Relaxed surfaces of Nd5Ir2O12 (C2/m)

Miller indices refer to the conventional cell with roughly a = 12.7 Å, b = 6.0 Å, c = 7.5 Å, beta = 107.2°. A slab's termination, or an adsorbate's site, needn't be the most stable one. Unless it was free, the lattice is the bulk crystal's, which may come from another functional.

A (11-2) slab (16 Ir, 40 Nd and 96 O atoms), relaxed in r2SCAN:
152
Lattice="12.3749 0 0 -0.2867 14.1075 0 0 0 27.2796" pbc="T T F"
O 1.06 6.385 7.822
O 0.917 13.439 7.822
O 1.865 3.742 7.965
O 3.763 7.047 7.974
O 1.722 10.796 7.965
O 3.62 14.101 7.974
Ir 2.756 5.429 8.129
Ir 2.612 12.482 8.129
O 9.878 3.536 8.225
O 4.441 4.432 8.217
O 9.734 10.59 8.225
O 4.298 11.486 8.217
O 8.016 0.229 8.26
O 7.873 7.283 8.26
Nd 12.052 3 8.828
Nd 11.909 10.053 8.828
Nd 3.605 2.289 8.908
Nd 9.514 5.762 8.874
Nd 5.866 6.309 8.942
Nd 3.462 9.342 8.908
Nd 9.37 12.815 8.874
Nd 5.723 13.363 8.942
Nd 7.957 2.431 8.991
Nd 7.814 9.485 8.991
O 11.234 0.685 9.263
O 11.091 7.739 9.263
O 5.751 1.572 9.616
Ir 0.462 6.772 9.59
O 5.608 8.626 9.616
Ir 0.319 13.826 9.59
O 1.484 1.477 9.668
O 7.572 4.744 9.681
O 11.798 5.103 9.726
O 1.34 8.531 9.668
O 7.429 11.798 9.681
O 11.655 12.157 9.726
O 2.161 5.806 9.91
O 2.018 12.859 9.91
O 8.954 1.934 10.977
O 8.811 8.988 10.977
Ir 10.654 0.994 11.212
O 11.694 2.688 11.162
O 3.492 2.885 11.181
O 5.317 6.118 11.218
O 9.605 6.276 11.188
Ir 10.511 8.048 11.212
O 11.55 9.742 11.162
O 3.348 9.939 11.181
O 5.173 13.171 11.218
O 9.462 13.329 11.188
O 0.002 0.032 11.537
O -0.141 7.086 11.537
Nd 5.197 1.325 11.951
Nd 7.526 5.451 11.988
Nd 5.054 8.379 11.951
Nd 7.382 12.505 11.988
Nd 1.482 1.912 12.09
Nd 11.399 4.853 12.141
Nd 3.291 5.129 12.089
Nd 1.338 8.966 12.09
Nd 11.256 11.907 12.141
Nd 3.148 12.183 12.089
O 6.677 3.225 12.514
O 6.534 10.279 12.514
O 3.18 0.343 12.799
O 1.236 4.168 12.844
O 3.037 7.397 12.799
O 1.093 11.222 12.844
O 7.355 0.584 12.871
Ir 8.412 2.25 12.855
O 9.311 4.005 12.901
O 7.212 7.638 12.871
Ir 8.269 9.304 12.855
O 9.167 11.059 12.901
O 10.115 1.292 13.133
O 9.972 8.346 13.133
O 4.378 4.513 14.147
O 4.235 11.567 14.147
O 0.882 1.637 14.436
O 5.182 1.8 14.379
Ir 6.081 3.554 14.425
O 7.137 5.221 14.409
O 0.739 8.691 14.436
O 5.039 8.854 14.379
Ir 5.938 10.608 14.425
O 6.994 12.275 14.409
O 11.313 5.462 14.48
O 11.169 12.516 14.48
O 7.816 2.579 14.766
O 7.672 9.633 14.766
Nd 3.094 0.952 15.139
Nd 2.95 8.005 15.139
Nd 11.202 0.676 15.191
Nd 0.636 3.893 15.19
Nd 11.059 7.73 15.191
Nd 0.493 10.947 15.19
Nd 6.967 0.353 15.292
Nd 9.296 4.48 15.328
Nd 6.824 7.407 15.292
Nd 9.153 11.533 15.328
O 2.116 5.773 15.743
O 1.972 12.827 15.743
O 11.001 2.92 16.098
O 2.799 3.117 16.117
Ir 3.839 4.81 16.067
O 4.744 6.583 16.091
O 9.033 6.741 16.062
O 10.858 9.974 16.098
O 2.656 10.17 16.117
Ir 3.695 11.864 16.067
O 4.601 13.637 16.091
O 8.89 13.795 16.062
O 5.539 3.871 16.303
O 5.395 10.924 16.303
O 12.332 -0.001 17.37
O 12.188 7.053 17.37
O 2.695 0.702 17.553
O 6.921 1.061 17.599
O 0.634 4.328 17.611
O 2.551 7.755 17.553
O 6.777 8.115 17.599
O 0.491 11.382 17.611
O 8.742 4.233 17.664
Ir 1.512 6.087 17.689
O 8.599 11.287 17.664
Ir 1.369 13.14 17.689
O 3.259 5.12 18.016
O 3.116 12.173 18.016
Nd 6.536 3.374 18.289
Nd 8.483 6.55 18.337
Nd 6.393 10.427 18.289
Nd 8.34 13.603 18.337
Nd 4.979 0.043 18.406
Nd 10.888 3.516 18.371
Nd 4.836 7.097 18.406
Nd 10.744 10.57 18.371
Nd 2.441 2.805 18.452
Nd 2.297 9.859 18.452
O 6.476 5.576 19.019
O 6.333 12.63 19.019
O 10.052 1.373 19.063
O 4.615 2.269 19.054
O 9.908 8.427 19.063
O 4.472 9.323 19.054
Ir 11.737 0.376 19.151
Ir 11.594 7.43 19.151
O 0.253 2.062 19.315
O 10.586 5.812 19.306
O 0.11 9.116 19.315
O 10.443 12.865 19.306
O 0.914 6.473 19.458
O 0.771 13.527 19.458

A (310) slab (16 Ir, 40 Nd and 96 O atoms), relaxed in r2SCAN:
152
Lattice="11.1775 0 0 2.5009 14.7713 0 0 0 29.0223" pbc="T T F"
O 7.724 4.42 8.423
O 8.974 11.806 8.423
O 2.985 3.233 8.733
O 11.225 5.719 8.682
O 4.236 10.618 8.733
O 12.475 13.105 8.682
O 10.494 2.039 8.751
O 3.951 7.031 8.813
O 11.745 9.424 8.751
O 5.201 14.417 8.813
O 5.177 4.424 8.936
O 6.427 11.809 8.936
Nd 1.478 1.539 9.247
Ir 6.612 3.181 9.157
Nd 2.269 5.471 9.179
Nd 2.728 8.925 9.247
Ir 7.863 10.567 9.157
Nd 3.52 12.857 9.179
O 5.364 1.632 9.319
O 6.615 9.018 9.319
Nd 6.21 6.6 9.483
Nd 7.461 13.986 9.483
Nd 9.853 4.111 9.568
Nd 11.103 11.497 9.568
Nd 9.301 0.281 9.738
Nd 10.551 7.667 9.738
O 7.994 2.31 10.09
O 9.244 9.696 10.09
Ir 4.292 3.09 10.169
O 8.537 6.359 10.161
Ir 5.543 10.475 10.169
O 9.787 13.744 10.161
O 0.893 3.694 10.469
O 2.143 11.08 10.469
O 1.56 7.297 10.582
O 2.811 14.683 10.582
O 2.921 1.997 11.172
O 3.327 4.577 11.157
O 4.172 9.383 11.172
O 4.577 11.963 11.157
O 6.022 6.554 11.744
O 7.272 13.94 11.744
O 5.386 2.892 11.899
O 6.636 10.278 11.899
O 9.46 4.083 12.041
O 10.71 11.468 12.041
O 8.955 0.422 12.138
Ir 1.866 3.494 12.053
O 10.205 7.808 12.138
Ir 3.116 10.88 12.053
Nd 8.359 6.285 12.449
Nd 9.61 13.67 12.449
Nd 7.662 2.398 12.511
Nd 8.913 9.784 12.511
O 0.45 2.422 12.903
O 0.858 4.947 12.924
Nd 12.424 7.382 12.878
O 1.701 9.808 12.904
O 2.109 12.333 12.924
Nd 13.674 14.768 12.877
Nd 4.114 1.124 13.109
Nd 4.784 4.968 13.078
Nd 5.365 8.51 13.109
Nd 6.034 12.353 13.078
O 3.541 6.983 13.549
O 4.792 14.369 13.549
O 3.03 3.297 13.59
O 7.065 4.518 13.649
O 4.281 10.683 13.59
O 8.315 11.904 13.648
O 6.369 0.811 13.727
Ir 10.546 3.893 13.669
O 7.62 8.196 13.728
Ir 11.797 11.279 13.669
O 9.045 2.829 14.507
O 9.518 5.408 14.515
O 10.295 10.215 14.507
O 10.768 12.794 14.515
O 10.943 0.041 15.295
O 12.193 7.427 15.295
O 11.498 3.719 15.374
Ir 8.016 4.344 15.354
O 4.355 4.94 15.432
O 12.748 11.105 15.374
Ir 9.267 11.73 15.354
O 5.605 12.326 15.432
O 3.844 1.255 15.473
O 5.094 8.64 15.474
Nd 2.601 3.27 15.945
Nd 3.271 7.113 15.913
Nd 3.852 10.656 15.945
Nd 4.521 14.499 15.913
Nd 6.139 0.856 16.145
O 6.527 3.29 16.098
O 6.935 5.815 16.119
Nd 7.389 8.241 16.145
O 7.777 10.676 16.098
O 8.185 13.201 16.119
Nd 10.9 5.84 16.512
Nd 12.151 13.225 16.511
Nd 10.203 1.953 16.573
Nd 11.454 9.339 16.574
O 8.357 0.429 16.885
O 9.608 7.815 16.885
O 9.103 4.155 16.982
Ir 5.519 4.743 16.969
O 10.353 11.541 16.982
Ir 6.77 12.129 16.969
O 1.999 5.345 17.124
O 3.25 12.731 17.124
O 1.363 1.683 17.278
O 2.614 9.069 17.278
O 4.058 3.66 17.865
O 4.464 6.241 17.85
O 5.309 11.046 17.865
O 5.714 13.626 17.85
O 5.825 0.941 18.441
O 7.075 8.326 18.441
O 6.492 4.543 18.554
O 7.743 11.929 18.554
O 10.026 1.879 18.861
Ir 3.093 5.148 18.854
O 10.569 5.927 18.933
O 11.276 9.265 18.861
Ir 4.343 12.534 18.854
O 11.819 13.313 18.933
Nd 8.012 0.571 19.284
Nd 9.262 7.957 19.284
Nd 1.175 1.637 19.54
Nd 8.71 4.127 19.454
Nd 2.425 9.023 19.54
Nd 9.96 11.512 19.454
O 2.021 6.606 19.703
O 3.271 13.991 19.703
Nd 5.116 2.766 19.843
Nd 5.907 6.698 19.775
Nd 6.366 10.152 19.843
Nd 7.158 14.084 19.775
Ir 11.95 5.057 19.866
Ir 13.201 12.442 19.866
O 2.208 3.814 20.086
O 3.459 11.2 20.086
O 3.434 1.207 20.209
O 4.685 8.592 20.209
O 7.338 2.518 20.34
O 4.4 5.005 20.289
O 8.068 6.199 20.271
O 8.588 9.904 20.34
O 5.65 12.391 20.289
O 9.319 13.585 20.271
O 10.839 3.818 20.599
O 12.089 11.203 20.599

A (11-3) slab (12 Ir, 30 Nd and 72 O atoms, net moment 2 μB), relaxed in r2SCAN with the first 51 atoms held:
114
Lattice="7.0543 0 0 2.9099 17.1729 0 0 0 30.1057" pbc="T T F"
O 7.294 13.24 12.011
O 5.083 1.24 12.383
O 3.061 9.717 12.365
Nd 5.09 14.231 12.402
Ir 6.723 0.18 12.529
O 6.263 7.858 12.713
Nd 2.125 11.861 12.837
O 4.305 16.458 12.753
O 2.007 4.322 13.089
Nd 5.325 10.037 13.112
O 8.642 15.752 13.135
Nd 1.47 8.213 13.388
O 6.344 3.616 13.472
O 4.386 12.215 13.512
Ir 1.016 2.721 13.695
O 2.656 1.661 13.842
Nd 5.559 5.843 13.823
O 7.588 10.356 13.86
O 3.356 6.834 14.214
O 7.046 1.085 14.313
Nd 4.842 2.076 14.705
O 7.746 6.258 14.686
O 5.723 14.736 14.668
Ir 2.331 5.199 14.832
O 8.925 12.877 15.016
O 4.057 4.303 15.056
Nd 4.787 16.879 15.14
O 1.34 3.598 15.438
O 4.669 9.34 15.392
Nd 7.987 15.055 15.415
Nd 4.132 13.231 15.69
O 4.139 0.061 15.814
O 1.952 8.634 15.774
Ir 3.678 7.739 15.998
O 5.318 6.679 16.144
Nd 8.221 10.861 16.125
O 3.196 15.375 16.162
O 6.018 11.852 16.517
O 2.654 6.104 16.616
O 5.476 2.581 16.97
Nd 7.504 7.095 17.007
O 3.354 11.277 16.988
Ir 4.993 10.217 17.135
O 1.623 0.722 17.319
Nd 4.54 4.725 17.442
O 6.72 9.322 17.358
Nd 0.685 2.901 17.718
O 4.003 8.616 17.741
O 7.331 14.358 17.695
Nd 3.884 1.077 17.993
O 4.614 13.652 18.077
O 7.648 16.831 7.898
Nd 3.927 1.713 8.301
O 3.866 14.97 8.272
O 6.629 11.398 8.58
Nd 9.846 16.999 8.705
O 3.956 10.669 8.821
Nd 6.072 15.376 8.882
O 5.996 1.984 8.967
O 2.251 0.377 9.21
O 7.248 8.746 9.201
Ir 5.638 9.802 9.16
Nd 3.247 12.966 9.316
O 4.601 8.177 9.579
O 8.013 13.952 9.616
Nd 2.478 9.198 10.103
O 5.339 13.363 10.13
O 7.448 4.836 10.235
Ir 7.011 12.291 10.224
O 3.567 2.886 10.284
O 8.767 11.389 10.467
Nd 6.456 6.907 10.557
O 6.008 10.676 10.818
O 9.335 16.479 10.814
Nd 5.92 3.257 10.975
Nd 2.559 5.008 11.004
O 6.556 15.826 11.127
O 1.733 7.234 11.212
Ir 8.311 14.864 11.393
O 4.87 5.369 11.545
O 2.941 13.796 11.515
Nd 2.905 0.846 11.554
O 0.69 1.827 11.904
O 6.797 5.086 18.143
Ir 6.328 12.781 18.319
O 7.95 11.679 18.419
O 2.937 3.254 18.507
Nd 3.798 15.866 18.468
O 8.644 16.859 18.85
O 5.314 11.128 18.946
O 8.21 7.565 19.237
Nd 3.026 12.05 19.236
O 6.015 16.304 19.294
Ir 7.68 15.196 19.497
O 4.296 5.739 19.626
O 9.34 14.268 19.572
Nd 7.235 9.634 19.68
Nd 3.481 8.017 19.87
O 7.063 2.238 20.018
O 6.637 13.651 20.01
Nd 6.608 6.058 20.283
O 2.409 10.061 20.262
O 4.292 1.552 20.361
Ir 6.082 0.61 20.642
O 5.68 8.178 20.589
Nd 3.526 3.797 20.729
O 3.653 16.846 20.668
O 7.907 16.174 21.211
O 1.399 4.78 21.253
Nd 2.816 0.131 21.4
O 5.814 4.214 21.621
Ir 7.411 3.156 21.654
O 2.065 2.296 21.972
O 6.405 1.582 22.248

A (11-1) slab (8 Ir, 20 Nd and 48 O atoms), relaxed in r2SCAN:
76
Lattice="7.0543 0 0 2.4146 8.493 0 0 0 32.8421" pbc="T T F"
O 6.395 1.793 7.776
O 3.681 2.671 7.901
Nd 2.206 4.657 7.994
O 8.545 6.758 8.113
Ir 5.446 3.229 8.243
O 4.484 5.138 8.511
O 7.04 4.329 8.636
Nd 6.276 6.813 8.797
O 4.672 8.441 8.868
Nd 2.441 8.473 9.403
Nd 3.155 1.63 10.162
O 5.039 3.346 10.185
O 2.38 4.022 10.166
O 7.222 8.368 10.281
Ir 4.079 5.028 10.562
O 0.907 1.628 10.95
O 5.847 5.878 10.904
O 3.09 6.643 10.985
Nd 7.278 3.908 11.143
Nd 6.584 7.564 12.433
O 3.758 4.793 12.541
O 3.438 1.366 12.554
O 8.082 5.578 12.627
Ir 2.766 6.44 12.923
Nd 1.184 1.279 13.325
O 6.64 3.101 13.285
O 8.786 8.153 13.296
O 4.396 7.436 13.373
Nd 4.372 2.98 14.087
O 6.818 6.991 14.835
O 2.117 2.827 14.886
Nd 7.586 4.649 14.851
O 2.43 6.245 14.914
Ir 8.462 7.951 15.286
O 0.711 0.344 15.571
O 5.047 1.14 15.621
O 5.326 4.579 15.609
Nd 4.629 6.879 15.77
Nd 1.493 2.025 17.072
O 7.85 4.325 17.233
O 8.129 7.764 17.221
O 2.996 0.067 17.271
Ir 4.714 0.953 17.556
O 3.692 2.66 17.928
O 6.358 1.914 18.008
Nd 5.59 4.256 17.991
O 4.005 6.078 17.957
Nd 1.75 5.924 18.755
O 4.39 0.752 19.546
O 1.726 1.468 19.47
Nd 4.938 7.625 19.517
O 6.536 5.804 19.558
Ir 3.356 2.465 19.919
O 5.094 3.327 20.215
O 2.364 4.111 20.301
O 2.684 7.539 20.289
Nd 6.592 1.34 20.409
Nd 5.898 4.997 21.699
O 3.032 2.261 21.857
O 7.329 3.027 21.938
O 5.215 7.277 21.892
Ir 2.042 3.876 22.28
O 5.954 0.536 22.561
O 3.742 4.882 22.676
O 8.137 5.558 22.657
Nd 2.967 7.275 22.68
Nd 3.681 0.431 23.439
O 1.45 0.463 23.974
Nd 6.9 2.091 24.045
O 6.137 4.575 24.206
O 1.638 3.766 24.331
Ir 7.731 5.675 24.6
O 4.631 2.146 24.729
Nd 3.916 4.247 24.848
O 2.441 6.233 24.941
O 6.781 7.111 25.066

A (001) slab (8 Ir, 20 Nd and 48 O atoms, net moment 2 μB), relaxed in r2SCAN with the first 32 atoms held:
76
Lattice="7.0543 0 0 -1.7298 11.0429 0 0 0 28.517" pbc="T T F"
O 5.083 2.743 11.776
O -0.71 5.357 11.775
O 0.691 8.265 11.776
O 1.952 10.878 11.775
Ir 6.723 1.841 12.351
Ir 1.016 4.636 12.352
Ir 2.331 7.362 12.351
Ir 3.678 10.158 12.352
O 1.395 1.121 12.928
O 2.656 3.734 12.927
O 4.057 6.642 12.928
O 5.318 9.256 12.927
Nd 4.842 4.472 13.538
Nd 0.45 9.993 13.538
O 5.732 0.639 13.57
O -0.008 3.408 13.595
O 1.34 6.16 13.57
O 2.654 8.929 13.595
Nd 1.877 2.499 14.922
Nd 4.54 8.021 14.922
O 2.813 0.354 15.386
O 4.139 3.102 15.387
O 5.476 5.875 15.386
O -0.254 8.624 15.387
Nd 5.077 0.956 15.932
Nd 0.685 6.477 15.932
O 0.286 1.558 16.478
O 1.623 4.331 16.478
O 2.948 7.079 16.478
O 4.285 9.852 16.478
Nd 3.884 4.934 16.943
Nd -0.508 10.456 16.943
Nd 3.987 1.482 7.874
Nd -0.409 7.009 7.878
O 6.091 2.028 8.315
O 0.473 5.021 8.309
O 1.693 7.551 8.316
O 3.141 10.542 8.323
Nd 7.021 0.022 9.039
Nd 2.627 5.541 9.031
O 2.32 0.605 9.205
O 3.64 3.333 9.201
O 4.98 6.126 9.204
O -0.76 8.86 9.21
Nd 5.955 3.939 9.707
Nd 1.563 9.458 9.72
O 0.72 3.066 11.081
O 2.036 5.822 11.14
O 3.371 8.564 11.083
O 6.422 0.313 11.154
Nd 2.929 1.988 11.237
Nd 5.58 7.522 11.239
O 4.371 1.278 18.308
Nd 0.879 2.985 18.344
O 5.731 4.046 18.317
O -0.03 6.84 18.303
Nd 3.546 8.497 18.325
O 1.354 9.555 18.301
O 1.687 0.793 18.946
O 3.075 3.729 18.944
O 4.307 6.32 18.945
O -1.311 9.246 18.95
Ir 3.441 0.074 19.571
Ir 4.736 2.797 19.58
Ir 6.078 5.602 19.582
Ir 0.347 8.311 19.573
O 6.453 2.007 20.014
O 0.712 4.765 20.008
O 2.031 7.568 20.037
O 3.341 10.249 20.038
Nd 2.82 5.436 20.473
Nd -1.582 10.987 20.481
O 3.708 1.615 20.694
O -0.703 7.148 20.694
O 5.01 4.391 20.769
O 0.575 9.936 20.76

A (110) slab (8 Ir, 20 Nd and 48 O atoms), relaxed in r2SCAN:
76
Lattice="8.8296 0 0 -0.7175 11.5455 0 0 0 26.4675" pbc="T T F"
O 7.585 5.686 7.679
O 4.631 9.278 7.657
Nd 5.895 7.315 8.094
O 7.75 11.175 8.166
O 6.468 3.083 8.298
O 1.93 8.707 8.318
O 4.234 5.951 8.458
Ir 7.721 4.383 8.979
Ir 3.446 9.677 8.999
Nd 7.183 0.895 9.342
Nd 2.24 6.64 9.449
Nd 4.529 3.841 9.495
Nd -0.079 9.779 9.454
O 0.396 5.334 9.925
O 6.953 8.14 9.914
O 4.664 10.977 9.912
O 2.917 2.426 10.1
O 8.226 2.838 10.412
O 2.023 10.44 10.438
O 6.588 4.755 10.543
O 3.579 8.464 10.531
O 5.621 2.232 10.973
O 3.202 5.169 11.049
O 0.908 7.943 10.979
O 7.443 10.961 11.074
Nd 3.787 0.818 11.501
Nd 1.486 3.56 11.526
Nd 7.905 6.61 11.597
Nd 5.671 9.454 11.588
Ir 6.935 3.33 11.878
Ir 2.241 9.05 11.884
O 1.828 1.489 12.717
O 8.306 4.476 12.679
O 5.849 7.28 12.671
O 3.63 10.214 12.656
O 7.266 1.909 13.209
Nd 4.007 5.75 13.207
O 0.864 9.631 13.189
Nd 0.045 0.019 13.263
O 5.615 3.86 13.261
O 2.471 7.683 13.281
O 4.576 1.292 13.791
O 2.224 4.279 13.753
O -0.295 7.1 13.814
O 6.315 10.035 13.799
Ir 5.947 2.438 14.593
Ir 1.094 8.264 14.585
Nd 2.566 2.208 14.944
Nd 6.493 7.86 14.882
Nd 4.26 10.704 14.873
Nd 0.265 4.951 14.97
O 0.85 0.6 15.422
O 4.721 6.354 15.396
O 7.261 3.536 15.497
O 2.426 9.371 15.491
O 6.294 1.013 15.928
O -0.244 8.85 15.939
O 1.312 6.874 16.031
O 4.656 2.93 16.059
O 1.135 3.342 16.371
O 3.656 0.435 16.545
O 7.501 6.337 16.557
O 5.211 9.174 16.556
Nd 8.353 1.927 16.975
Nd 3.414 7.535 17.017
Nd 1.094 10.674 17.021
Nd 5.699 4.874 17.128
Ir 5.161 1.385 17.491
Ir -0.112 7.637 17.471
O 7.93 11.363 18.012
O 6.413 2.685 18.172
O 1.405 8.607 18.152
O 4.415 6.14 18.304
Nd 6.269 9.998 18.376
O 5.297 0.082 18.791
O 7.534 8.035 18.813

A (221) slab (20 Ir, 50 Nd and 120 O atoms), relaxed in r2SCAN:
190
Lattice="14.1104 0 0 -5.7607 16.1335 0 0 0 28.6172" pbc="T T F"
O 2.779 3.011 7.703
O 9.834 3.011 7.703
O 0.018 3.08 8.27
O 7.074 3.08 8.27
O 2.575 9.006 8.541
O 9.631 9.006 8.541
O 0.455 10.98 8.514
O 7.51 10.98 8.514
Nd 4.814 3.865 8.778
Nd 11.869 3.865 8.778
Nd 0.013 13.402 9.048
Nd 7.068 13.402 9.048
Ir 1.641 2.938 9.129
Ir 8.696 2.938 9.129
O 4.047 5.872 9.227
O 11.102 5.872 9.227
O -2.095 14.097 9.265
O 4.961 14.097 9.265
Ir 2.147 10.58 9.378
Ir 9.202 10.58 9.378
Nd 1.97 6.952 9.581
Nd 9.025 6.952 9.581
O -0.231 7.631 9.847
O 6.824 7.631 9.847
O 0.282 15.484 9.906
O 7.337 15.484 9.906
Nd 3.865 0.126 10.117
Nd 10.92 0.126 10.117
O 3.413 2.529 10.127
O 10.468 2.529 10.127
Nd -0.937 9.806 10.094
Nd 6.118 9.806 10.094
O 1.375 4.521 10.209
O 8.43 4.521 10.209
O 1.963 12.559 10.186
O 9.018 12.559 10.186
O -3.148 10.602 10.356
O 3.907 10.602 10.356
O 0.697 2.25 10.877
O 7.752 2.25 10.877
O -1.399 4.187 10.892
O 5.657 4.187 10.892
O -0.743 12.168 10.867
O 6.313 12.168 10.867
O 1.238 10.342 11.116
O 8.293 10.342 11.116
Nd -2.944 13.035 11.149
Nd 4.111 13.035 11.149
Nd -1.838 6.593 11.174
Nd 5.218 6.593 11.174
O 2.916 7.343 11.562
O 9.972 7.343 11.562
O -3.485 15.392 11.575
O 3.57 15.393 11.575
Nd 0.013 0.085 11.849
Nd 7.068 0.085 11.849
Ir 0.359 3.966 11.791
Ir 7.414 3.966 11.791
Ir 0.952 12.124 11.919
Ir 8.007 12.124 11.919
O 4.771 0.77 12.145
O 11.826 0.77 12.145
O -1.624 8.858 12.167
O 5.431 8.858 12.167
Nd 4.144 3.053 12.465
Nd 11.2 3.053 12.465
Nd 3.202 9.559 12.499
Nd 10.257 9.559 12.499
O 0.02 5.796 12.627
O 7.076 5.796 12.627
O 0.644 13.888 12.709
O 7.699 13.888 12.709
O 2.695 11.905 12.826
O 9.75 11.905 12.826
O 1.991 3.904 12.88
O 9.046 3.904 12.88
O 4.413 5.392 13.215
O 11.469 5.392 13.215
O -2.08 13.556 13.412
O 4.975 13.556 13.412
O -0.699 3.445 13.46
O 6.356 3.445 13.46
Nd 2.217 6.272 13.625
Nd 9.272 6.272 13.625
O -0.042 11.612 13.583
O 7.014 11.612 13.583
Nd -2.567 15.947 13.731
Nd 4.488 15.947 13.731
O 0.939 0.496 14.044
O 7.994 0.496 14.044
O 1.578 8.571 13.994
O 8.633 8.571 13.994
Ir -1.009 5.279 14.286
Ir 6.046 5.279 14.286
Nd -0.685 9.337 14.309
Nd 6.371 9.337 14.309
Ir -0.36 13.396 14.331
Ir 6.695 13.396 14.331
O 3.453 2.045 14.573
O 10.508 2.045 14.573
O -2.947 10.103 14.623
O 4.108 10.103 14.623
Nd 1.198 2.728 14.886
Nd 8.253 2.728 14.886
O -1.328 7.062 15.035
O 5.728 7.062 15.035
Nd -3.586 12.402 14.992
Nd 3.469 12.402 14.992
O 0.711 5.119 15.205
O 7.766 5.119 15.205
O -0.67 15.23 15.157
O 6.385 15.23 15.157
O 1.273 13.282 15.402
O 8.328 13.282 15.402
O -3.36 14.77 15.738
O 3.695 14.77 15.738
O 2.991 6.769 15.791
O 10.046 6.769 15.791
O 5.042 4.786 15.908
O 12.097 4.786 15.908
O -1.39 12.878 15.991
O 5.666 12.878 15.991
Nd 2.484 9.115 16.118
Nd 9.539 9.115 16.118
Nd -5.514 15.622 16.152
Nd 1.542 15.622 16.152
O 0.255 9.816 16.45
O 7.31 9.816 16.45
O -0.379 1.771 16.472
O 6.676 1.771 16.472
Ir -2.321 6.551 16.698
Ir 4.734 6.551 16.698
Nd 4.379 2.456 16.769
Nd 11.434 2.456 16.768
Ir -1.728 14.709 16.827
Ir 5.327 14.709 16.827
O 2.116 3.282 17.042
O 9.171 3.282 17.042
O 2.77 11.332 17.055
O 9.825 11.332 17.055
Nd 0.468 12.082 17.443
Nd 7.524 12.082 17.443
Nd 1.575 5.64 17.468
Nd 8.63 5.64 17.468
O -2.607 8.332 17.501
O 4.448 8.332 17.501
O 3.694 0.291 17.74
O 10.75 0.291 17.74
O -0.627 6.506 17.75
O 6.429 6.506 17.75
O 0.029 14.488 17.725
O 7.085 14.488 17.725
O 1.778 8.073 18.261
O 8.834 8.073 18.261
O 3.723 6.116 18.431
O 10.778 6.116 18.431
O -2.744 14.154 18.408
O 4.311 14.154 18.408
O 0.978 0.012 18.49
O 8.034 0.012 18.49
Nd 0.527 2.415 18.5
Nd 7.582 2.415 18.5
Nd -0.432 8.868 18.524
Nd 6.623 8.868 18.524
O 5.404 3.19 18.711
O 12.459 3.19 18.711
O -1.138 11.043 18.77
O 5.917 11.043 18.77
Nd -3.339 11.722 19.037
Nd 3.716 11.722 19.037
Ir 3.539 8.094 19.239
Ir 10.594 8.094 19.239
O 0.725 4.577 19.352
O 7.78 4.577 19.352
O 1.639 12.803 19.39
O 8.695 12.803 19.39
Ir -3.01 15.736 19.489
Ir 4.045 15.736 19.488
Nd -1.382 5.273 19.57
Nd 5.673 5.273 19.57
Nd 0.872 14.809 19.839
Nd 7.927 14.809 19.839
O -1.824 7.694 20.103
O 5.231 7.694 20.103
O 3.111 9.669 20.076
O 10.166 9.669 20.076
O -1.388 15.595 20.347
O 5.668 15.595 20.347
O -4.148 15.663 20.914
O 2.907 15.663 20.914

A (131) slab (12 Ir, 30 Nd and 72 O atoms), relaxed in r2SCAN:
114
Lattice="8.8296 0 0 1.2116 16.4916 0 0 0 27.2246" pbc="T T F"
O 6.903 1.598 7.427
O 5.686 9.065 8.021
Nd 1.606 13.785 8.001
O 4.337 2.879 8.233
O 2.542 7.001 8.195
O 3.63 14.95 8.498
Ir 6.139 2.482 8.665
O 8.943 12.384 8.827
Nd 3.557 0.585 9.029
O 8.639 6.665 8.972
Nd 4.479 10.561 8.971
O 9.211 15.212 9.017
Nd 3.827 5.197 9.146
O 5.454 12.785 9.174
Ir 1.337 7.83 9.285
O 2.805 12.438 9.454
Nd 6.656 7.978 9.633
O 6.005 4.156 9.689
O 2.573 9.399 9.74
Nd 7.505 13.847 9.941
O 1.749 1.208 9.981
Ir 4.149 13.843 10.033
O 2.162 4.309 10.148
O 7.467 2.184 10.164
O 8.713 9.051 10.352
O 5.541 15.239 10.395
Nd 1.01 11.207 10.597
Nd 8.893 5.064 10.682
O 4.836 6.693 10.667
Nd 8.698 0.155 10.757
O 5.371 9.676 10.848
O 4.439 1.485 10.951
O 1.406 7.21 11.148
O 2.838 14.698 11.217
Ir 5.901 2.9 11.269
O 7.857 12.247 11.594
Nd 2.422 2.595 11.74
O 7.619 6.897 11.723
O 8.171 15.275 11.711
Nd 3.535 8.433 11.788
O 4.5 12.877 11.821
O 7.209 4.173 12.01
Ir 8.924 8.242 12.195
O 4.487 3.788 12.489
O 1.483 9.582 12.508
Nd 6.218 16.289 12.532
O 1.804 12.448 12.553
O 0.68 1.312 12.713
Nd 6.03 11.068 12.686
O 1.073 4.291 12.794
Nd 5.753 5.862 12.798
Ir 3.142 13.78 12.954
O 6.108 1.914 13.062
O 7.569 9.225 13.25
Nd 8.541 13.649 13.415
O 4.408 15.133 13.51
O 3.702 6.854 13.6
O 4.213 9.797 13.626
O 3.506 1.518 13.716
Nd 8.203 3.002 13.811
O 9.175 7.426 13.977
O 1.807 14.737 14.164
Ir 4.772 2.871 14.272
Nd 2.162 10.789 14.428
O 6.841 12.36 14.432
Nd 1.885 5.583 14.54
O 7.235 15.34 14.513
Nd 1.696 0.362 14.694
O 6.11 4.204 14.673
O 6.432 7.069 14.718
O 3.428 12.863 14.738
Ir 7.82 8.41 15.032
O 9.535 12.478 15.216
O 3.415 3.775 15.405
Nd 4.38 8.218 15.438
O 8.573 1.377 15.515
O 9.125 9.755 15.503
Nd 5.492 14.057 15.486
O 8.887 4.404 15.632
O 5.076 1.953 16.009
Ir 2.013 13.752 15.958
O 6.509 9.442 16.078
O 3.475 15.166 16.275
O 2.544 6.976 16.379
Nd 6.835 0.004 16.469
Nd 7.852 11.587 16.544
Nd 6.905 5.445 16.629
O 3.078 9.958 16.56
O 2.374 1.412 16.832
O 8.031 7.6 16.875
O 5.753 12.343 17.078
O 9.277 14.467 17.062
Ir 3.766 2.808 17.193
O 6.165 15.443 17.245
Nd 0.409 2.804 17.285
O 5.341 7.253 17.486
O 1.909 12.495 17.537
Nd 1.259 8.673 17.593
O 5.11 4.213 17.772
Ir 6.578 8.821 17.941
O 2.46 3.866 18.052
Nd 4.088 11.454 18.08
O 7.533 1.439 18.209
Nd 4.357 16.066 18.197
Nd 3.436 6.09 18.255
O 8.105 9.986 18.254
O 7.802 4.267 18.399
Ir 1.775 14.169 18.561
O 4.284 1.701 18.728
O 5.372 9.65 19.032
O 3.577 13.772 18.993
Nd 6.308 2.866 19.225
O 2.229 7.586 19.205
O 9.841 15.053 19.799
